Relaxed crystal structures

FeZn7 (Fm-3m), relaxed in r2SCAN:
{"group": "Fm-3m", "cell": {"a": 7.57}, "sites": [["Fe", "4a", 0, 0, 0], ["Zn", "4b", 0.5, 0.5, 0.5], ["Zn", "24d", 0, 0.25, 0.25]]}

FeZn7 (Pm-3), relaxed in r2SCAN:
{"group": "Pm-3", "cell": {"a": 4.858}, "sites": [["Fe", "1a", 0, 0, 0], ["Zn", "1b", 0.5, 0.5, 0.5], ["Zn", "6f", 0.2465, 0, 0.5]]}

Fe2Zn11 (I-43m), relaxed in r2SCAN:
{"group": "I-43m", "cell": {"a": 8.911}, "sites": [["Fe", "8c", 0.8273, 0.8273, 0.8273], ["Zn", "8c", 0.1073, 0.1073, 0.1073], ["Zn", "12e", 0.3546, 0, 0], ["Zn", "24g", 0.3091, 0.3091, 0.044]]}
